Relaxed structures from a DFT study of N at the Σ9 (111)/(-1-15)[1-10] asymmetric tilt grain boundary in fcc Cu

They can include metastable forms and reference structures, such as a clean host or a free molecule. Learned potentials proposed many of the starting structures, and made any amorphous part.

A slab (Cu215), relaxed in r2SCAN with the first 36 atoms held:
215
Lattice="7.5851 0 0 0 13.1378 0 0 0 36.36" pbc="T T F"
Cu 0.634 2.524 16.839
Cu 3.162 2.524 16.839
Cu 5.69 2.524 16.839
Cu 1.898 9.424 17.022
Cu 4.426 9.424 17.022
Cu 6.955 9.424 17.022
Cu 0.634 4.901 17.358
Cu 3.162 4.901 17.358
Cu 5.69 4.901 17.358
Cu 0.634 11.555 17.568
Cu 3.162 11.555 17.568
Cu 5.69 11.555 17.568
Cu 1.898 0.599 17.704
Cu 4.426 0.599 17.704
Cu 6.955 0.599 17.704
Cu 0.634 7.413 17.713
Cu 3.162 7.413 17.713
Cu 5.69 7.413 17.713
Cu 1.898 3.541 19.184
Cu 4.426 3.541 19.184
Cu 6.955 3.541 19.184
Cu 0.634 10.026 19.457
Cu 3.162 10.026 19.457
Cu 5.69 10.026 19.457
Cu 0.634 1.389 19.61
Cu 3.162 1.389 19.61
Cu 5.69 1.389 19.61
Cu 0.634 5.734 19.612
Cu 3.162 5.734 19.612
Cu 5.69 5.734 19.612
Cu 1.898 12.249 19.642
Cu 4.426 12.249 19.642
Cu 6.955 12.249 19.642
Cu 1.898 7.91 19.709
Cu 4.426 7.91 19.709
Cu 6.955 7.91 19.709
Cu 0.652 5.43 6.482
Cu 3.181 5.429 6.483
Cu 5.709 5.42 6.48
Cu 4.471 11.992 6.484
Cu 6.944 11.992 6.484
Cu 1.918 1.238 7.075
Cu 4.445 1.256 7.078
Cu 6.977 1.256 7.079
Cu 0.654 7.838 7.074
Cu 3.181 7.838 7.073
Cu 5.71 7.816 7.066
Cu 5.709 10.217 7.638
Cu 1.917 3.664 7.656
Cu 4.445 3.669 7.665
Cu 6.973 3.669 7.663
Cu 0.658 10.252 7.673
Cu 3.175 10.252 7.673
Cu 1.916 6.149 8.438
Cu 4.444 6.147 8.439
Cu 6.973 6.147 8.439
Cu 0.682 12.682 8.373
Cu 3.15 12.682 8.373
Cu 5.709 12.712 8.423
Cu 0.653 2.002 9.062
Cu 3.179 2.002 9.062
Cu 5.708 2.021 9.078
Cu 1.916 8.585 9.073
Cu 4.447 8.58 9.073
Cu 6.97 8.58 9.074
Cu 1.913 10.984 9.734
Cu 4.441 10.984 9.739
Cu 6.971 10.984 9.739
Cu 0.651 4.425 9.762
Cu 3.176 4.425 9.761
Cu 5.707 4.431 9.767
Cu 1.913 0.288 10.458
Cu 4.439 0.293 10.46
Cu 6.973 0.293 10.46
Cu 0.65 6.884 10.499
Cu 3.178 6.884 10.499
Cu 5.707 6.884 10.501
Cu 1.911 2.719 11.127
Cu 4.435 2.725 11.131
Cu 6.971 2.724 11.132
Cu 5.704 9.281 11.149
Cu 0.648 9.279 11.152
Cu 3.175 9.279 11.153
Cu 1.909 5.162 11.817
Cu 4.436 5.166 11.819
Cu 6.966 5.165 11.819
Cu 0.645 11.694 11.784
Cu 3.17 11.693 11.784
Cu 5.7 11.697 11.782
Cu 0.642 1.034 12.524
Cu 3.171 1.034 12.524
Cu 5.699 1.037 12.527
Cu 1.908 7.608 12.613
Cu 4.436 7.61 12.613
Cu 6.964 7.609 12.613
Cu 0.642 3.465 13.187
Cu 3.169 3.464 13.187
Cu 5.698 3.465 13.185
Cu 1.904 9.992 13.223
Cu 4.434 9.993 13.221
Cu 6.96 9.993 13.221
Cu 1.902 12.428 13.787
Cu 4.43 12.428 13.783
Cu 6.959 12.428 13.783
Cu 0.639 5.864 13.867
Cu 3.167 5.864 13.867
Cu 5.696 5.864 13.867
Cu 1.904 1.817 14.6
Cu 4.433 1.818 14.602
Cu 6.96 1.818 14.602
Cu 0.639 8.374 14.784
Cu 3.168 8.374 14.784
Cu 5.696 8.374 14.785
Cu 1.901 4.147 15.294
Cu 4.429 4.148 15.293
Cu 6.957 4.147 15.294
Cu 0.631 10.774 15.254
Cu 3.162 10.774 15.254
Cu 5.689 10.775 15.255
Cu 0.638 0.057 15.728
Cu 3.167 0.057 15.728
Cu 5.695 0.057 15.727
Cu 1.9 6.537 15.861
Cu 4.429 6.537 15.862
Cu 6.957 6.537 15.863
Cu 0.641 2.89 21.512
Cu 3.169 2.89 21.512
Cu 5.698 2.89 21.512
Cu 1.904 0.658 21.646
Cu 4.433 0.657 21.646
Cu 6.961 0.657 21.646
Cu 1.904 5.02 21.621
Cu 4.433 5.02 21.621
Cu 6.961 5.02 21.621
Cu 1.905 9.424 21.643
Cu 4.433 9.425 21.643
Cu 6.962 9.425 21.643
Cu 0.64 7.205 21.716
Cu 3.168 7.205 21.716
Cu 5.696 7.205 21.716
Cu 0.64 11.578 21.663
Cu 3.168 11.578 21.663
Cu 5.697 11.578 21.663
Cu 1.913 2.142 23.639
Cu 4.441 2.142 23.639
Cu 6.97 2.142 23.638
Cu 0.647 4.308 23.671
Cu 3.176 4.308 23.672
Cu 5.704 4.308 23.672
Cu 1.911 6.487 23.739
Cu 4.439 6.487 23.739
Cu 6.968 6.487 23.739
Cu 0.649 8.692 23.723
Cu 3.177 8.692 23.723
Cu 5.705 8.692 23.723
Cu 1.912 10.877 23.723
Cu 4.441 10.877 23.723
Cu 6.969 10.877 23.723
Cu 0.648 13.072 23.699
Cu 3.177 13.072 23.699
Cu 5.705 13.072 23.699
Cu 0.648 1.405 25.729
Cu 3.176 1.405 25.729
Cu 5.705 1.405 25.728
Cu 1.911 3.586 25.74
Cu 4.44 3.586 25.739
Cu 6.968 3.586 25.739
Cu 0.647 5.765 25.782
Cu 3.176 5.765 25.782
Cu 5.704 5.765 25.783
Cu 1.912 7.96 25.787
Cu 4.44 7.96 25.787
Cu 6.969 7.959 25.787
Cu 0.647 10.152 25.784
Cu 3.175 10.152 25.784
Cu 5.704 10.152 25.784
Cu 1.911 12.347 25.769
Cu 4.44 12.347 25.769
Cu 6.968 12.347 25.768
Cu 1.922 0.679 27.802
Cu 4.45 0.679 27.802
Cu 6.979 0.679 27.802
Cu 0.656 2.864 27.8
Cu 3.185 2.864 27.8
Cu 5.713 2.864 27.8
Cu 1.921 5.046 27.829
Cu 4.449 5.046 27.829
Cu 6.978 5.046 27.829
Cu 0.657 7.236 27.842
Cu 3.186 7.236 27.842
Cu 5.714 7.236 27.842
Cu 1.921 9.428 27.841
Cu 4.449 9.428 27.841
Cu 6.977 9.428 27.841
Cu 0.657 11.621 27.828
Cu 3.185 11.621 27.828
Cu 5.714 11.621 27.828
Cu 1.925 2.136 29.847
Cu 4.454 2.136 29.847
Cu 6.982 2.136 29.847
Cu 0.66 4.319 29.865
Cu 3.189 4.319 29.865
Cu 5.717 4.319 29.864
Cu 1.925 6.508 29.881
Cu 4.454 6.508 29.881
Cu 6.982 6.508 29.881
Cu 0.661 8.701 29.883
Cu 3.189 8.701 29.883
Cu 5.718 8.701 29.884
Cu 1.925 10.896 29.873
Cu 4.454 10.896 29.873
Cu 6.982 10.896 29.873
Cu 0.662 13.089 29.852
Cu 3.19 13.089 29.852
Cu 5.719 13.089 29.852

A slab (Cu216), relaxed in r2SCAN with the first 36 atoms held:
216
Lattice="7.5851 0 0 0 13.1378 0 0 0 36.36" pbc="T T F"
Cu 0.634 2.524 16.839
Cu 3.162 2.524 16.839
Cu 5.69 2.524 16.839
Cu 1.898 9.424 17.022
Cu 4.426 9.424 17.022
Cu 6.955 9.424 17.022
Cu 0.634 4.901 17.358
Cu 3.162 4.901 17.358
Cu 5.69 4.901 17.358
Cu 0.634 11.555 17.568
Cu 3.162 11.555 17.568
Cu 5.69 11.555 17.568
Cu 1.898 0.599 17.704
Cu 4.426 0.599 17.704
Cu 6.955 0.599 17.704
Cu 0.634 7.413 17.713
Cu 3.162 7.413 17.713
Cu 5.69 7.413 17.713
Cu 1.898 3.541 19.184
Cu 4.426 3.541 19.184
Cu 6.955 3.541 19.184
Cu 0.634 10.026 19.457
Cu 3.162 10.026 19.457
Cu 5.69 10.026 19.457
Cu 0.634 1.389 19.61
Cu 3.162 1.389 19.61
Cu 5.69 1.389 19.61
Cu 0.634 5.734 19.612
Cu 3.162 5.734 19.612
Cu 5.69 5.734 19.612
Cu 1.898 12.249 19.642
Cu 4.426 12.249 19.642
Cu 6.955 12.249 19.642
Cu 1.898 7.91 19.709
Cu 4.426 7.91 19.709
Cu 6.955 7.91 19.709
Cu 0.653 5.42 6.482
Cu 3.182 5.42 6.482
Cu 5.71 5.42 6.482
Cu 1.918 11.991 6.459
Cu 4.446 11.991 6.46
Cu 6.974 11.991 6.46
Cu 1.921 1.258 7.065
Cu 4.449 1.257 7.065
Cu 6.977 1.257 7.065
Cu 0.654 7.822 7.069
Cu 3.183 7.822 7.069
Cu 5.711 7.821 7.069
Cu 0.654 10.229 7.641
Cu 3.182 10.229 7.641
Cu 5.71 10.228 7.641
Cu 1.918 3.666 7.665
Cu 4.446 3.665 7.664
Cu 6.974 3.665 7.664
Cu 1.917 6.145 8.44
Cu 4.445 6.145 8.44
Cu 6.973 6.145 8.44
Cu 0.653 12.705 8.415
Cu 3.181 12.705 8.415
Cu 5.71 12.705 8.415
Cu 0.653 2.011 9.071
Cu 3.181 2.011 9.071
Cu 5.71 2.011 9.071
Cu 1.916 8.58 9.073
Cu 4.445 8.58 9.072
Cu 6.973 8.58 9.072
Cu 1.914 10.978 9.742
Cu 4.443 10.977 9.742
Cu 6.971 10.977 9.742
Cu 0.65 4.427 9.767
Cu 3.178 4.427 9.767
Cu 5.707 4.427 9.767
Cu 1.914 0.293 10.468
Cu 4.442 0.293 10.468
Cu 6.971 0.293 10.468
Cu 0.65 6.881 10.502
Cu 3.179 6.881 10.502
Cu 5.707 6.881 10.501
Cu 1.911 2.724 11.136
Cu 4.44 2.724 11.136
Cu 6.968 2.724 11.136
Cu 0.647 9.277 11.151
Cu 3.176 9.277 11.151
Cu 5.704 9.277 11.151
Cu 1.909 5.164 11.821
Cu 4.437 5.164 11.821
Cu 6.966 5.164 11.821
Cu 0.643 11.693 11.787
Cu 3.172 11.693 11.787
Cu 5.7 11.693 11.787
Cu 0.643 1.036 12.53
Cu 3.171 1.036 12.53
Cu 5.7 1.036 12.53
Cu 1.908 7.608 12.614
Cu 4.436 7.608 12.614
Cu 6.965 7.608 12.614
Cu 0.642 3.466 13.191
Cu 3.17 3.466 13.191
Cu 5.699 3.466 13.191
Cu 1.904 9.992 13.222
Cu 4.433 9.992 13.222
Cu 6.961 9.992 13.222
Cu 1.902 12.427 13.787
Cu 4.431 12.427 13.787
Cu 6.959 12.427 13.787
Cu 0.639 5.865 13.869
Cu 3.168 5.865 13.869
Cu 5.696 5.865 13.869
Cu 1.904 1.818 14.604
Cu 4.433 1.818 14.604
Cu 6.961 1.818 14.604
Cu 0.639 8.374 14.785
Cu 3.168 8.374 14.785
Cu 5.696 8.374 14.785
Cu 1.901 4.148 15.296
Cu 4.43 4.148 15.296
Cu 6.958 4.148 15.296
Cu 0.633 10.774 15.254
Cu 3.161 10.774 15.254
Cu 5.689 10.774 15.254
Cu 0.638 0.057 15.729
Cu 3.167 0.057 15.729
Cu 5.695 0.057 15.729
Cu 1.901 6.538 15.862
Cu 4.429 6.538 15.862
Cu 6.957 6.538 15.863
Cu 0.641 2.895 21.51
Cu 3.169 2.895 21.51
Cu 5.697 2.895 21.51
Cu 1.905 0.661 21.645
Cu 4.433 0.661 21.645
Cu 6.961 0.661 21.645
Cu 1.904 5.025 21.621
Cu 4.432 5.025 21.621
Cu 6.961 5.025 21.621
Cu 1.905 9.428 21.642
Cu 4.434 9.428 21.642
Cu 6.962 9.428 21.642
Cu 0.639 7.209 21.716
Cu 3.168 7.209 21.716
Cu 5.696 7.209 21.716
Cu 0.64 11.582 21.663
Cu 3.169 11.582 21.663
Cu 5.697 11.582 21.663
Cu 1.914 2.149 23.636
Cu 4.442 2.149 23.636
Cu 6.971 2.149 23.636
Cu 0.648 4.315 23.671
Cu 3.176 4.315 23.671
Cu 5.705 4.315 23.671
Cu 1.912 6.494 23.739
Cu 4.44 6.494 23.739
Cu 6.968 6.493 23.739
Cu 0.649 8.698 23.722
Cu 3.178 8.698 23.722
Cu 5.706 8.698 23.722
Cu 1.913 10.883 23.722
Cu 4.441 10.883 23.722
Cu 6.969 10.883 23.722
Cu 0.648 13.078 23.698
Cu 3.177 13.078 23.698
Cu 5.705 13.078 23.698
Cu 0.649 1.413 25.727
Cu 3.177 1.413 25.727
Cu 5.705 1.413 25.726
Cu 1.913 3.594 25.738
Cu 4.441 3.594 25.738
Cu 6.969 3.594 25.738
Cu 0.648 5.773 25.782
Cu 3.177 5.773 25.782
Cu 5.705 5.773 25.782
Cu 1.913 7.967 25.786
Cu 4.441 7.967 25.786
Cu 6.97 7.967 25.786
Cu 0.648 10.16 25.783
Cu 3.176 10.16 25.783
Cu 5.705 10.16 25.783
Cu 1.912 12.354 25.768
Cu 4.441 12.354 25.767
Cu 6.969 12.354 25.767
Cu 1.923 0.688 27.8
Cu 4.451 0.688 27.8
Cu 6.98 0.688 27.8
Cu 0.658 2.873 27.799
Cu 3.186 2.873 27.799
Cu 5.714 2.873 27.798
Cu 1.922 5.054 27.828
Cu 4.45 5.054 27.828
Cu 6.979 5.054 27.828
Cu 0.658 7.245 27.841
Cu 3.187 7.245 27.841
Cu 5.715 7.245 27.841
Cu 1.922 9.437 27.84
Cu 4.45 9.437 27.84
Cu 6.979 9.437 27.84
Cu 0.658 11.63 27.826
Cu 3.187 11.63 27.826
Cu 5.715 11.63 27.826
Cu 1.927 2.146 29.845
Cu 4.455 2.146 29.845
Cu 6.983 2.146 29.845
Cu 0.662 4.328 29.863
Cu 3.19 4.328 29.863
Cu 5.718 4.328 29.863
Cu 1.927 6.518 29.879
Cu 4.455 6.518 29.879
Cu 6.984 6.518 29.879
Cu 0.662 8.711 29.882
Cu 3.191 8.711 29.882
Cu 5.719 8.711 29.882
Cu 1.927 10.906 29.872
Cu 4.455 10.906 29.872
Cu 6.983 10.905 29.872
Cu 0.663 13.099 29.85
Cu 3.192 13.099 29.85
Cu 5.72 13.099 29.85

A slab (Cu216N), relaxed in r2SCAN with the first 36 atoms held:
217
Lattice="7.5851 0 0 0 13.1378 0 0 0 36.36" pbc="T T F"
Cu 0.634 2.524 16.839
Cu 3.162 2.524 16.839
Cu 5.69 2.524 16.839
Cu 1.898 9.424 17.022
Cu 4.426 9.424 17.022
Cu 6.955 9.424 17.022
Cu 0.634 4.901 17.358
Cu 3.162 4.901 17.358
Cu 5.69 4.901 17.358
Cu 0.634 11.555 17.568
Cu 3.162 11.555 17.568
Cu 5.69 11.555 17.568
Cu 1.898 0.599 17.704
Cu 4.426 0.599 17.704
Cu 6.955 0.599 17.704
Cu 0.634 7.413 17.713
Cu 3.162 7.413 17.713
Cu 5.69 7.413 17.713
Cu 1.898 3.541 19.184
Cu 4.426 3.541 19.184
Cu 6.955 3.541 19.184
Cu 0.634 10.026 19.457
Cu 3.162 10.026 19.457
Cu 5.69 10.026 19.457
Cu 0.634 1.389 19.61
Cu 3.162 1.389 19.61
Cu 5.69 1.389 19.61
Cu 0.634 5.734 19.612
Cu 3.162 5.734 19.612
Cu 5.69 5.734 19.612
Cu 1.898 12.249 19.642
Cu 4.426 12.249 19.642
Cu 6.955 12.249 19.642
Cu 1.898 7.91 19.709
Cu 4.426 7.91 19.709
Cu 6.955 7.91 19.709
Cu 0.646 5.737 6.534
Cu 3.174 5.737 6.536
Cu 5.702 5.739 6.536
Cu 1.914 11.906 6.499
Cu 4.442 11.907 6.498
Cu 6.97 11.907 6.5
Cu 1.906 7.94 6.805
Cu 4.435 7.941 6.805
Cu 6.963 7.941 6.802
Cu 1.916 1.26 7.046
Cu 4.445 1.261 7.046
Cu 6.973 1.262 7.046
Cu 1.909 3.78 7.613
Cu 4.439 3.78 7.612
Cu 6.966 3.78 7.614
Cu 0.65 10.059 7.572
Cu 3.179 10.06 7.573
Cu 5.705 10.059 7.572
Cu 0.649 12.712 8.395
Cu 3.178 12.712 8.395
Cu 5.706 12.712 8.395
Cu 1.911 6.173 8.544
Cu 4.439 6.172 8.544
Cu 6.968 6.173 8.543
Cu 0.648 2.058 9.013
Cu 3.176 2.06 9.012
Cu 5.704 2.06 9.012
Cu 1.916 8.563 9.152
Cu 4.442 8.562 9.153
Cu 6.971 8.563 9.151
Cu 1.909 10.972 9.687
Cu 4.439 10.971 9.688
Cu 6.967 10.971 9.687
Cu 0.645 4.426 9.775
Cu 3.174 4.426 9.775
Cu 5.702 4.426 9.776
Cu 1.91 0.313 10.429
Cu 4.439 0.314 10.428
Cu 6.966 0.314 10.429
Cu 0.647 6.893 10.572
Cu 3.175 6.893 10.573
Cu 5.704 6.892 10.573
Cu 1.908 2.721 11.116
Cu 4.436 2.72 11.116
Cu 6.965 2.721 11.116
Cu 0.644 9.303 11.182
Cu 3.172 9.304 11.182
Cu 5.7 9.303 11.182
Cu 1.904 5.154 11.833
Cu 4.433 5.154 11.833
Cu 6.962 5.153 11.834
Cu 0.64 11.711 11.752
Cu 3.168 11.712 11.752
Cu 5.696 11.712 11.752
Cu 0.64 1.037 12.509
Cu 3.168 1.036 12.508
Cu 5.696 1.037 12.509
Cu 1.906 7.626 12.654
Cu 4.433 7.626 12.655
Cu 6.962 7.625 12.654
Cu 0.638 3.456 13.187
Cu 3.167 3.457 13.185
Cu 5.695 3.457 13.185
Cu 1.901 10.016 13.233
Cu 4.429 10.015 13.231
Cu 6.957 10.016 13.232
Cu 1.899 12.436 13.775
Cu 4.428 12.437 13.773
Cu 6.956 12.437 13.774
Cu 0.637 5.86 13.871
Cu 3.165 5.86 13.871
Cu 5.694 5.86 13.872
Cu 1.901 1.815 14.595
Cu 4.429 1.815 14.594
Cu 6.957 1.815 14.595
Cu 0.636 8.388 14.806
Cu 3.166 8.387 14.806
Cu 5.694 8.387 14.807
Cu 1.901 4.144 15.294
Cu 4.429 4.144 15.294
Cu 6.957 4.144 15.295
Cu 0.627 10.787 15.259
Cu 3.157 10.787 15.258
Cu 5.685 10.787 15.258
Cu 0.635 0.061 15.727
Cu 3.165 0.06 15.726
Cu 5.692 0.06 15.726
Cu 1.899 6.537 15.86
Cu 4.427 6.536 15.862
Cu 6.956 6.536 15.862
Cu 0.636 2.893 21.506
Cu 3.166 2.892 21.508
Cu 5.694 2.893 21.508
Cu 1.902 0.655 21.643
Cu 4.431 0.653 21.647
Cu 6.958 0.654 21.643
Cu 1.9 5.023 21.62
Cu 4.43 5.021 21.617
Cu 6.957 5.025 21.62
Cu 1.904 9.422 21.645
Cu 4.432 9.422 21.647
Cu 6.963 9.424 21.645
Cu 0.638 7.206 21.716
Cu 3.166 7.204 21.716
Cu 5.695 7.207 21.716
Cu 0.64 11.576 21.664
Cu 3.169 11.574 21.664
Cu 5.695 11.574 21.664
Cu 1.91 2.143 23.628
Cu 4.438 2.139 23.631
Cu 6.966 2.142 23.629
Cu 0.643 4.31 23.664
Cu 3.173 4.311 23.665
Cu 5.702 4.311 23.667
Cu 1.907 6.49 23.742
Cu 4.437 6.488 23.735
Cu 6.965 6.492 23.741
Cu 0.647 8.692 23.729
Cu 3.174 8.69 23.729
Cu 5.705 8.692 23.73
Cu 1.91 10.873 23.726
Cu 4.438 10.871 23.731
Cu 6.965 10.874 23.726
Cu 0.646 13.07 23.696
Cu 3.172 13.066 23.697
Cu 5.703 13.066 23.7
Cu 0.645 1.406 25.717
Cu 3.171 1.403 25.715
Cu 5.705 1.404 25.716
Cu 1.908 3.587 25.725
Cu 4.437 3.586 25.724
Cu 6.966 3.587 25.726
Cu 0.645 5.77 25.78
Cu 3.174 5.768 25.777
Cu 5.702 5.769 25.777
Cu 1.908 7.966 25.8
Cu 4.441 7.958 25.789
Cu 6.971 7.965 25.801
Cu 3.171 10.149 25.799
Cu 0.646 10.152 25.791
Cu 5.706 10.153 25.799
Cu 1.906 12.343 25.772
Cu 4.438 12.342 25.771
Cu 6.97 12.344 25.771
Cu 1.917 0.681 27.79
Cu 4.446 0.689 27.776
Cu 6.974 0.681 27.791
Cu 0.652 2.861 27.783
Cu 3.18 2.863 27.782
Cu 5.708 2.864 27.781
Cu 1.918 5.034 27.814
Cu 4.446 5.042 27.815
Cu 6.974 5.036 27.812
Cu 3.18 7.234 27.841
Cu 5.716 7.233 27.84
Cu 4.447 9.431 27.847
Cu 0.653 11.618 27.847
Cu 3.171 11.624 27.837
Cu 5.722 11.626 27.838
Cu 0.656 7.237 27.863
Cu 1.912 9.432 27.868
Cu 6.983 9.432 27.868
Cu 0.658 0.003 29.835
Cu 6.974 2.15 29.834
Cu 1.926 2.15 29.833
Cu 4.45 2.152 29.83
Cu 3.19 4.312 29.85
Cu 5.712 4.312 29.85
Cu 4.45 10.924 29.848
Cu 3.2 13.125 29.829
Cu 5.702 13.127 29.83
Cu 0.658 4.304 29.852
Cu 1.931 6.463 29.865
Cu 4.453 6.489 29.873
Cu 6.975 6.463 29.864
Cu 3.212 8.677 29.878
Cu 5.695 8.677 29.876
Cu 0.663 8.596 29.985
Cu 1.988 10.95 29.965
Cu 6.914 10.952 29.969
N 0.66 10.155 30.919

A slab (Cu216N), relaxed in r2SCAN with the first 36 atoms held:
217
Lattice="7.5851 0 0 0 13.1378 0 0 0 36.36" pbc="T T F"
Cu 0.634 2.524 16.839
Cu 3.162 2.524 16.839
Cu 5.69 2.524 16.839
Cu 1.898 9.424 17.022
Cu 4.426 9.424 17.022
Cu 6.955 9.424 17.022
Cu 0.634 4.901 17.358
Cu 3.162 4.901 17.358
Cu 5.69 4.901 17.358
Cu 0.634 11.555 17.568
Cu 3.162 11.555 17.568
Cu 5.69 11.555 17.568
Cu 1.898 0.599 17.704
Cu 4.426 0.599 17.704
Cu 6.955 0.599 17.704
Cu 0.634 7.413 17.713
Cu 3.162 7.413 17.713
Cu 5.69 7.413 17.713
Cu 1.898 3.541 19.184
Cu 4.426 3.541 19.184
Cu 6.955 3.541 19.184
Cu 0.634 10.026 19.457
Cu 3.162 10.026 19.457
Cu 5.69 10.026 19.457
Cu 0.634 1.389 19.61
Cu 3.162 1.389 19.61
Cu 5.69 1.389 19.61
Cu 0.634 5.734 19.612
Cu 3.162 5.734 19.612
Cu 5.69 5.734 19.612
Cu 1.898 12.249 19.642
Cu 4.426 12.249 19.642
Cu 6.955 12.249 19.642
Cu 1.898 7.91 19.709
Cu 4.426 7.91 19.709
Cu 6.955 7.91 19.709
N 0.649 4.064 6.291
Cu 0.649 5.878 6.404
Cu 3.2 5.8 6.512
Cu 5.684 5.801 6.513
Cu 1.916 11.898 6.497
Cu 4.445 11.921 6.494
Cu 6.974 11.897 6.496
Cu 1.905 8.004 6.793
Cu 4.438 7.972 6.812
Cu 6.972 8.005 6.793
Cu 1.929 1.21 7.043
Cu 6.962 1.21 7.043
Cu 4.446 1.268 7.065
Cu 1.965 3.73 7.539
Cu 6.918 3.728 7.538
Cu 4.442 3.784 7.645
Cu 0.652 10.083 7.603
Cu 3.188 10.079 7.591
Cu 5.702 10.077 7.59
Cu 0.652 12.695 8.403
Cu 3.182 12.703 8.405
Cu 5.706 12.702 8.405
Cu 1.905 6.186 8.519
Cu 4.442 6.172 8.538
Cu 6.981 6.185 8.518
Cu 0.652 2.026 9.031
Cu 5.713 2.05 9.026
Cu 3.174 2.051 9.026
Cu 1.921 8.559 9.155
Cu 4.446 8.565 9.162
Cu 6.973 8.559 9.154
Cu 0.647 4.414 9.738
Cu 1.915 10.961 9.703
Cu 4.442 10.973 9.705
Cu 6.97 10.962 9.704
Cu 3.164 4.42 9.755
Cu 5.716 4.42 9.755
Cu 1.911 0.301 10.436
Cu 4.441 0.311 10.438
Cu 6.97 0.302 10.437
Cu 0.649 6.885 10.57
Cu 3.175 6.883 10.563
Cu 5.709 6.883 10.562
Cu 1.907 2.719 11.116
Cu 4.438 2.722 11.123
Cu 6.968 2.719 11.116
Cu 0.647 9.294 11.186
Cu 3.176 9.297 11.188
Cu 5.704 9.297 11.189
Cu 1.903 5.145 11.818
Cu 4.435 5.147 11.82
Cu 6.968 5.145 11.819
Cu 0.643 11.705 11.763
Cu 3.17 11.708 11.764
Cu 5.701 11.707 11.764
Cu 0.643 1.035 12.514
Cu 3.169 1.037 12.511
Cu 5.701 1.037 12.511
Cu 1.909 7.621 12.654
Cu 4.436 7.619 12.651
Cu 6.963 7.62 12.653
Cu 0.641 3.455 13.19
Cu 3.168 3.456 13.187
Cu 5.699 3.456 13.187
Cu 1.904 10.011 13.236
Cu 4.432 10.012 13.238
Cu 6.962 10.009 13.237
Cu 1.903 12.435 13.779
Cu 4.431 12.438 13.776
Cu 6.959 12.434 13.78
Cu 0.639 5.857 13.867
Cu 3.166 5.854 13.862
Cu 5.698 5.854 13.862
Cu 1.904 1.814 14.599
Cu 4.433 1.813 14.595
Cu 6.96 1.814 14.598
Cu 0.64 8.384 14.808
Cu 3.169 8.383 14.806
Cu 5.696 8.383 14.805
Cu 1.901 4.144 15.296
Cu 4.429 4.142 15.293
Cu 6.957 4.143 15.297
Cu 0.632 10.786 15.261
Cu 3.16 10.784 15.259
Cu 5.689 10.786 15.258
Cu 0.638 0.06 15.728
Cu 3.166 0.059 15.728
Cu 5.694 0.06 15.728
Cu 1.901 6.534 15.859
Cu 4.429 6.532 15.855
Cu 6.957 6.534 15.86
Cu 0.64 2.891 21.51
Cu 3.168 2.89 21.511
Cu 5.696 2.89 21.511
Cu 1.903 0.657 21.645
Cu 4.432 0.657 21.645
Cu 6.96 0.657 21.645
Cu 1.903 5.02 21.62
Cu 4.431 5.02 21.62
Cu 6.959 5.02 21.62
Cu 1.903 9.424 21.643
Cu 4.432 9.424 21.642
Cu 6.96 9.424 21.642
Cu 0.638 7.205 21.714
Cu 3.166 7.205 21.716
Cu 5.695 7.205 21.716
Cu 0.639 11.577 21.663
Cu 3.167 11.577 21.662
Cu 5.695 11.577 21.661
Cu 1.91 2.142 23.637
Cu 4.439 2.141 23.637
Cu 6.967 2.142 23.636
Cu 0.645 4.307 23.67
Cu 3.174 4.307 23.67
Cu 5.702 4.307 23.67
Cu 1.908 6.486 23.737
Cu 4.437 6.486 23.738
Cu 6.966 6.486 23.737
Cu 0.646 8.691 23.723
Cu 3.174 8.691 23.722
Cu 5.703 8.691 23.722
Cu 1.909 10.876 23.721
Cu 4.438 10.876 23.721
Cu 6.966 10.876 23.721
Cu 0.645 13.071 23.697
Cu 3.174 13.07 23.698
Cu 5.702 13.07 23.697
Cu 0.645 1.403 25.726
Cu 3.173 1.403 25.726
Cu 5.702 1.403 25.726
Cu 1.909 3.584 25.737
Cu 4.437 3.585 25.737
Cu 6.965 3.584 25.737
Cu 0.645 5.763 25.781
Cu 3.173 5.763 25.78
Cu 5.702 5.763 25.78
Cu 1.91 7.958 25.785
Cu 4.438 7.958 25.785
Cu 6.966 7.958 25.785
Cu 0.644 10.15 25.782
Cu 3.173 10.15 25.782
Cu 5.701 10.15 25.783
Cu 1.908 12.345 25.767
Cu 4.437 12.345 25.767
Cu 6.966 12.345 25.767
Cu 1.919 0.677 27.799
Cu 4.447 0.678 27.799
Cu 6.976 0.677 27.799
Cu 0.653 2.862 27.797
Cu 3.182 2.862 27.797
Cu 5.71 2.862 27.797
Cu 1.918 5.044 27.827
Cu 4.446 5.044 27.826
Cu 6.974 5.044 27.826
Cu 0.655 7.235 27.839
Cu 3.183 7.235 27.84
Cu 5.711 7.235 27.84
Cu 1.918 9.426 27.838
Cu 4.446 9.426 27.838
Cu 6.974 9.426 27.839
Cu 0.654 11.619 27.826
Cu 3.182 11.619 27.826
Cu 5.711 11.619 27.826
Cu 1.923 2.134 29.843
Cu 4.451 2.134 29.844
Cu 6.979 2.134 29.843
Cu 0.659 13.087 29.849
Cu 3.188 13.087 29.849
Cu 5.715 13.087 29.849
Cu 0.658 4.317 29.861
Cu 3.186 4.317 29.861
Cu 5.714 4.317 29.861
Cu 1.923 6.506 29.877
Cu 4.451 6.506 29.878
Cu 6.979 6.506 29.877
Cu 0.658 8.699 29.88
Cu 3.186 8.699 29.88
Cu 5.715 8.699 29.88
Cu 1.923 10.894 29.87
Cu 4.451 10.894 29.87
Cu 6.979 10.894 29.87
